Relaxed point defects in Cd4Se3S (Pmn21)

Each is one defect in a periodic cell, named by the atoms that it adds and removes. Nearby atoms may have rearranged, and its site needn't be the most stable one. Unless it was free, the lattice is the bulk crystal's, which may come from another functional.

Cd in place of one S atom (Cd25S5Se18, charge -1, atomic moments summing to 0.5 μB), relaxed in r2SCAN:
48
Lattice="0 7.4396 -6.9993 8.5893 0 -6.9993 -8.5893 -7.4396 -6.9993" pbc="T T T"
Cd -0.018 -1.222 -17.694
Cd 2.253 2.524 -17.687
Se 0.036 1.299 -16.864
Se -2.163 -2.471 -16.703
Cd 0.631 0.736 -14.327
Cd 2.032 -1.788 -14.243
Cd 4.377 1.232 -14.116
Cd -4.277 1.456 -14.068
Cd 6.47 4.992 -14.077
Cd 0.112 -6.139 -13.986
Cd -2.434 -2.523 -14.044
Se -2.188 -5.041 -13.18
Se -4.521 -1.074 -13.206
Se -1.853 2.137 -13.213
Se 2.247 2.467 -13.103
Cd -0.371 -1.371 -12.79
Cd -4.279 -1.141 -10.562
Cd -2.157 2.357 -10.587
Cd -6.367 -5.023 -10.49
Cd -2.235 -4.929 -10.528
Cd 4.249 -1.156 -10.51
Cd 2.204 2.413 -10.463
Cd 6.392 2.458 -10.502
Cd 4.288 6.29 -10.469
Cd -0.097 -1.317 -10.151
Se -6.455 -2.474 -9.821
S 4.315 1.24 -9.653
S -4.304 1.27 -9.695
Se -2.19 4.907 -9.727
S -4.285 -6.187 -9.637
Se 2.149 4.944 -9.644
Se 2.2 -2.511 -9.539
Se 0.016 1.272 -9.504
Se -2.341 -2.547 -9.403
Cd 4.272 1.193 -7.115
Cd 1.967 4.985 -6.985
Cd 2.136 -2.484 -6.908
Cd 0.014 1.136 -6.878
Cd -2.044 -2.726 -6.773
Se -6.433 -4.578 -6.317
S -0.087 6.28 -6.246
Se -4.169 -1.251 -6.141
S 0.01 -1.307 -6.127
Se 4.313 -1.237 -6.121
Se -2.111 2.506 -6.148
Se 2.17 2.472 -6.144
Cd -0.009 -1.288 -3.572
Se 0.001 1.208 -2.664

Cd in place of one Se atom (Cd25S6Se17, charge +4), relaxed in r2SCAN:
48
Lattice="0 7.4396 -6.9993 8.5893 0 -6.9993 -8.5893 -7.4396 -6.9993" pbc="T T T"
Cd -0.062 -1.276 -17.522
Se -2.212 -2.418 -16.594
Cd 2.167 2.485 -16.629
Se -0.065 1.152 -16.511
Cd 2.093 -1.704 -14.086
Cd -3.725 0.871 -14.15
Cd -0.595 -6.669 -14.046
Cd -2.12 -2.504 -13.986
Cd 4.405 1.245 -13.936
Cd 6.481 4.884 -13.928
Cd -0.066 1.227 -13.8
Se 2.172 2.486 -13.216
Se -2.214 -4.968 -13.061
Se -4.353 -1.333 -13.059
S -0.094 -1.248 -13.117
Se -2.207 2.555 -13.032
Cd 0.005 -1.253 -10.565
Cd 2.232 2.438 -10.541
Cd 6.396 2.543 -10.458
Cd 4.264 6.289 -10.535
Cd -2.148 -4.963 -10.415
Cd 4.324 -1.17 -10.442
Cd -4.204 -1.107 -10.415
Cd -2.247 2.516 -10.358
Se -0.016 1.247 -9.783
S 4.35 1.264 -9.752
Se 2.157 4.984 -9.754
S -4.431 -6.1 -9.59
Se -6.416 -2.563 -9.643
Se -2.137 -2.481 -9.648
Se 2.151 -2.39 -9.594
Se -2.138 5.024 -9.562
S -4.283 1.23 -9.52
Cd -6.448 -4.903 -8.43
Cd -0.105 1.033 -7.181
Cd 4.347 1.194 -7.248
Cd 2.064 5.089 -7.167
Cd -2.028 -2.449 -7.043
Cd 2.119 -2.37 -6.919
Se 2.099 2.467 -6.683
Se -4.215 -1.273 -6.097
S -0.007 -1.245 -6.127
Se 4.353 -1.182 -6.143
Se -2.028 2.427 -6.067
S 0.023 6.072 -6.056
Cd 2.29 2.339 -4.233
Cd -0.015 -1.325 -3.619
Se 0.115 1.28 -2.572

Cd in place of one Se atom (Cd25S6Se17, charge -2), relaxed in r2SCAN:
48
Lattice="0 7.4396 -6.9993 8.5893 0 -6.9993 -8.5893 -7.4396 -6.9993" pbc="T T T"
Cd -0.47 -0.666 -17.882
Cd 2.479 2.145 -17.738
Se -2.157 -2.451 -16.648
Cd 0.384 1.482 -16.317
Cd 2.017 -2.286 -14.163
Cd 0.012 -6.206 -14.089
Cd -4.283 1.294 -14.149
Cd 4.244 1.304 -14.085
Cd -2.083 -2.397 -13.986
Cd 6.469 5.036 -14.033
Cd -0.251 1.199 -13.797
Se -2.13 -4.922 -13.188
Se -4.276 -1.168 -13.109
S -0.029 -1.266 -13.003
Se 2.141 2.492 -13.039
Se -2.336 2.583 -12.903
Cd -2.123 -5.776 -10.587
Cd 4.241 -1.157 -10.55
Cd -0.017 -1.514 -10.469
Cd 6.371 2.507 -10.516
Cd 4.256 6.278 -10.451
Cd -6.48 -4.717 -10.424
Cd -4.209 -1.326 -10.404
Cd 2.286 2.441 -10.44
Cd -2.019 2.448 -10.295
Se -6.687 -2.145 -9.818
S -4.496 -6.163 -9.682
Se -2.156 -2.895 -9.7
Se 2.255 -2.604 -9.671
Se -2.155 5.023 -9.674
S -3.997 1.086 -9.585
Se 0.139 1.07 -9.625
S 4.355 1.225 -9.627
Se 2.112 4.96 -9.626
Cd -2.12 -2.494 -7.083
Cd 4.325 1.281 -7.079
Cd 2.11 -2.495 -7.037
Cd 0.026 1.167 -6.978
Cd 2.145 5.011 -6.965
Se -6.429 -4.826 -6.393
S 0.007 6.224 -6.342
S -0.012 -1.276 -6.204
Se -4.306 -1.202 -6.206
Se -2.13 2.51 -6.18
Se 4.275 -1.203 -6.128
Se 2.162 2.497 -6.117
Cd 0.007 -1.243 -3.647
Se -0.016 1.257 -2.758

Cd in place of one Se atom (Cd25S6Se17, charge -4), loosely relaxed in r2SCAN:
48
Lattice="0 7.4396 -6.9993 8.5893 0 -6.9993 -8.5893 -7.4396 -6.9993" pbc="T T T"
Cd 2.375 2.151 -18.185
Cd -0.05 -1.212 -17.676
Se 0.093 1.285 -16.774
Se -2.136 -2.553 -16.694
Cd 4.354 1.243 -14.175
Cd 0.052 1.311 -14.172
Cd 6.362 4.909 -14.05
Cd -1.951 -2.577 -14.03
Cd 1.82 -2.233 -13.964
Cd -4.231 1.333 -13.836
Cd 0.024 -6.437 -13.7
Se -4.191 -1.352 -13.289
Se -2.268 -5.05 -13.179
Se 2.231 2.496 -13.172
S -0.237 -0.947 -13.067
Se -1.932 2.614 -13.086
Cd -4.202 -1.089 -10.665
Cd 0.061 -1.29 -10.558
Cd -2.183 -5.02 -10.532
Cd 4.199 -1.161 -10.489
Cd 6.395 2.323 -10.453
Cd -2.093 2.447 -10.465
Cd 2.204 2.461 -10.53
Cd 4.322 6.281 -10.501
Se 2.157 -2.687 -9.807
Se -6.4 -2.169 -9.765
Se -2.147 -2.476 -9.657
S -4.18 1.269 -9.687
Se -2.19 4.983 -9.69
S -4.136 -6.278 -9.587
Cd -6.339 -4.878 -9.643
S 4.22 1.235 -9.576
Se 2.147 4.949 -9.626
Se 0.077 1.201 -9.544
Cd 2.054 -2.473 -7.185
Cd -2.183 -2.369 -6.993
Cd 4.082 1.308 -6.993
Cd 0.1 1.215 -6.863
Cd 2.121 4.882 -6.913
Cd -6.517 -4.798 -6.772
S 0.012 -1.258 -6.206
Se 4.21 -1.249 -6.18
S -0.097 5.921 -6.198
Se -4.346 -1.141 -6.133
Se -2.144 2.431 -6.123
Se 2.095 2.493 -5.748
Cd 0.001 -1.245 -3.643
Se -0.078 1.115 -2.558

Cd in place of one Se atom (Cd25S6Se17, charge +3, atomic moments summing to 0.5 μB), relaxed in r2SCAN:
48
Lattice="0 7.4396 -6.9993 8.5893 0 -6.9993 -8.5893 -7.4396 -6.9993" pbc="T T T"
Cd -0.026 -1.289 -17.556
Cd 2.179 2.475 -16.687
Se -2.189 -2.433 -16.632
Se -0.057 1.157 -16.565
Cd -0.392 -6.533 -14.055
Cd 2.1 -1.937 -14.072
Cd -3.963 1.028 -14.139
Cd -2.134 -2.456 -14.013
Cd 4.379 1.245 -13.972
Cd 6.491 4.93 -13.957
Cd -0.063 1.179 -13.865
Se 2.151 2.478 -13.223
Se -2.167 -4.942 -13.112
Se -4.351 -1.278 -13.089
S -0.067 -1.273 -13.127
Se -2.191 2.516 -13.061
Cd -6.349 -5.053 -11.008
Cd -0.019 -1.257 -10.572
Cd -2.175 -4.977 -10.459
Cd 2.226 2.447 -10.542
Cd 6.402 2.514 -10.483
Cd 4.281 6.295 -10.538
Cd -4.26 -1.151 -10.437
Cd 4.328 -1.162 -10.446
Cd -2.229 2.498 -10.391
Se -0.004 1.238 -9.752
S -4.39 -6.127 -9.659
Se -6.43 -2.602 -9.667
Se -2.157 -2.49 -9.651
S 4.337 1.269 -9.729
Se 2.161 4.982 -9.738
Se 2.146 -2.398 -9.614
S -4.276 1.213 -9.556
Se -2.132 5.008 -9.598
Cd -6.445 -4.93 -8.047
Cd 4.348 1.218 -7.208
Cd -0.058 1.074 -7.134
Cd 2.075 5.042 -7.134
Cd -2.046 -2.465 -7.031
Cd 2.107 -2.381 -6.934
Se 2.128 2.464 -6.509
Se 4.339 -1.192 -6.16
Se -4.232 -1.265 -6.106
S -0.015 -1.247 -6.14
Se -2.056 2.45 -6.108
S 0.026 6.123 -6.098
Cd -0.002 -1.286 -3.617
Se 0.11 1.284 -2.647

Cd in place of one Se atom (Cd25S6Se17, charge -1, atomic moments summing to 0.5 μB), relaxed in r2SCAN:
48
Lattice="0 7.4396 -6.9993 8.5893 0 -6.9993 -8.5893 -7.4396 -6.9993" pbc="T T T"
Cd -0.601 -0.729 -17.839
Cd 2.518 2.42 -17.586
Se -2.233 -2.478 -16.627
Cd 0.333 1.469 -16.339
Cd 2.045 -2.379 -14.15
Cd 0.015 -6.244 -14.091
Cd -4.29 1.288 -14.135
Cd 4.294 1.258 -14.09
Cd -2.1 -2.372 -13.978
Cd 6.477 5.018 -14.038
Cd 0.017 1.196 -13.682
Se -2.124 -4.917 -13.252
Se -4.292 -1.173 -13.103
S 0.003 -1.282 -13.045
Se -2.204 2.504 -13.034
Se 2.253 2.534 -13.003
Cd -2.152 -5.735 -10.696
Cd 4.294 -1.142 -10.577
Cd -6.476 -4.725 -10.467
Cd -0.064 -1.464 -10.502
Cd 6.378 2.483 -10.515
Cd -4.248 -1.351 -10.413
Cd -2.084 2.43 -10.395
Cd 2.257 2.446 -10.383
Cd 4.21 6.301 -10.441
Se -6.714 -2.163 -9.792
S -4.475 -6.133 -9.675
Se -2.154 -2.89 -9.73
Se -2.164 4.983 -9.684
Se 2.236 -2.48 -9.645
S -4.082 1.098 -9.618
Se 0.077 1.094 -9.647
S 4.342 1.222 -9.645
Se 2.083 4.968 -9.615
Cd -2.09 -2.507 -7.109
Cd 4.318 1.269 -7.1
Cd 2.124 -2.453 -6.999
Cd 0.019 1.162 -6.99
Cd 2.128 5.008 -6.957
Se -6.433 -4.888 -6.252
S -0.006 6.214 -6.282
Se -4.288 -1.25 -6.23
S -0.015 -1.277 -6.208
Se -2.122 2.497 -6.177
Se 4.301 -1.195 -6.116
Se 2.16 2.486 -6.143
Cd -0.015 -1.247 -3.652
Se 0 1.25 -2.748

Cd in place of one Se atom (Cd25S6Se17, charge -3, atomic moments summing to 0.5 μB), relaxed in r2SCAN:
48
Lattice="0 7.4396 -6.9993 8.5893 0 -6.9993 -8.5893 -7.4396 -6.9993" pbc="T T T"
Cd -0.028 -1.151 -17.696
Cd 2.233 2.413 -17.655
Se -2.127 -2.469 -16.698
Se -0.038 1.281 -16.637
Cd 0.254 -6.625 -14.061
Cd 1.993 -2.33 -14.077
Cd -4.502 0.966 -14.127
Cd 4.289 1.28 -14.114
Cd 6.405 4.889 -14.059
Cd -1.874 -2.61 -14.04
Cd -0.163 1.301 -14.019
Se -1.985 -5.129 -13.272
Se -4.163 -1.517 -13.253
Se -2.328 2.494 -13.169
Se 2.106 2.491 -13.179
S -0.074 -1.06 -13.124
Cd -2.191 -4.973 -10.63
Cd 0.04 -1.247 -10.594
Cd -4.209 -1.037 -10.649
Cd 4.259 -1.107 -10.509
Cd 6.389 2.446 -10.512
Cd -2.19 2.499 -10.54
Cd 2.194 2.475 -10.53
Cd 4.308 6.308 -10.524
Se -6.399 -2.176 -9.817
S -4.206 -6.198 -9.737
Se -2.147 -2.453 -9.696
Se -2.161 5.016 -9.706
Se 2.167 -2.448 -9.617
S -4.221 1.298 -9.629
Se 0 1.259 -9.644
S 4.265 1.298 -9.637
Se 2.157 4.976 -9.644
Cd -6.368 -4.802 -9.074
Cd -2.188 -2.452 -7.031
Cd 2.079 -2.417 -7.003
Cd 0.121 1.191 -6.969
Cd 4.262 1.348 -7.046
Cd 2.13 4.736 -6.942
Cd -6.482 -4.837 -6.257
S -0.053 -1.274 -6.214
Se 4.297 -1.222 -6.185
Se -2.127 2.413 -6.17
S -0.039 5.882 -6.207
Se -4.308 -1.136 -6.146
Se 2.167 2.361 -5.874
Cd 0.026 -1.236 -3.668
Se -0.036 1.202 -2.751

One Cd vacancy (Cd47S12Se36, charge -2), relaxed in r2SCAN:
95
Lattice="8.5893 7.4396 -6.9993 -8.5893 7.4396 -6.9993 0 14.8792 6.9993" pbc="T T T"
Cd 0.019 13.646 -10.722
Cd 0.015 21.043 -10.633
Se -2.118 12.43 -9.655
Se 2.153 12.429 -9.652
Se 0.013 16.101 -9.661
Se 0.015 23.522 -9.654
Cd -4.414 8.775 -7.065
Cd 4.456 8.781 -7.057
Cd -4.276 16.134 -7.128
Cd 4.296 16.137 -7.135
Cd 0.022 8.6 -6.999
Cd -6.486 12.293 -6.963
Cd 6.511 12.295 -6.959
Cd -2.088 12.427 -7
Cd 2.116 12.425 -6.997
Cd 0.012 16.029 -7.043
Cd -2.082 19.864 -7.007
Cd 2.113 19.863 -7.01
Cd 0.017 23.493 -6.985
Se -6.652 9.801 -6.251
Se 6.686 9.808 -6.239
Se -2.144 9.903 -6.17
Se 2.184 9.903 -6.166
S 0.014 13.629 -6.153
Se -4.3 13.658 -6.17
Se 4.326 13.662 -6.171
S 0.016 21.068 -6.158
Se -2.124 24.818 -6.156
Se 2.16 24.813 -6.152
S 0.022 28.654 -6.201
Se -2.126 17.349 -6.145
Se 2.148 17.35 -6.144
Cd -6.399 9.872 -3.67
Cd 6.42 9.875 -3.656
Cd 0.015 6.155 -3.573
Cd 0.014 13.618 -3.604
Cd 0.02 21.075 -3.597
Cd -4.279 6.28 -3.52
Cd 4.313 6.282 -3.522
Cd -2.204 9.881 -3.512
Cd 2.23 9.881 -3.508
Cd -4.302 13.718 -3.512
Cd 4.329 13.722 -3.514
Cd -2.189 17.338 -3.485
Cd 2.222 17.34 -3.483
Cd -6.381 17.353 -3.485
Cd 6.414 17.357 -3.486
Cd -4.306 21.186 -3.452
Cd -2.209 24.793 -3.491
Cd 2.249 24.793 -3.487
Cd 4.342 21.194 -3.447
S -4.309 8.703 -2.682
Se 0.013 8.665 -2.666
S 4.333 8.702 -2.675
Se -6.426 12.375 -2.665
Se 6.453 12.38 -2.663
S -4.285 16.129 -2.651
S 4.319 16.132 -2.651
Se 0.02 23.559 -2.664
Se -2.153 4.967 -2.645
Se 2.186 4.968 -2.649
Se -2.148 12.406 -2.647
Se 2.176 12.406 -2.648
Se 0.016 16.098 -2.648
Se -6.441 19.851 -2.637
Se -2.139 19.857 -2.645
Se 2.177 19.86 -2.641
Se 6.473 19.854 -2.634
S -4.295 23.598 -2.65
S 4.33 23.6 -2.641
Cd -4.278 16.151 -0.087
Cd 4.312 16.154 -0.087
Cd 0.011 8.568 -0.006
Cd -2.078 12.435 0.021
Cd 2.105 12.434 0.021
Cd 0.015 16.05 0.026
Cd -6.575 19.936 0.05
Cd -2.095 19.884 0.028
Cd 2.138 19.889 0.031
Cd 6.62 19.942 0.052
S 0.014 6.173 0.822
Se -2.132 9.906 0.843
Se 2.154 9.907 0.845
Se -4.292 21.123 0.825
Se 4.337 21.128 0.824
S 0.014 13.636 0.864
Se -4.284 13.666 0.869
Se 4.313 13.666 0.865
Se -2.126 17.363 0.872
Se 2.158 17.366 0.87
S 0.02 21.072 0.855
Cd 0.015 13.764 3.453
Cd -2.064 17.283 3.567
Cd 2.093 17.281 3.565
Se 0.015 16.096 4.591
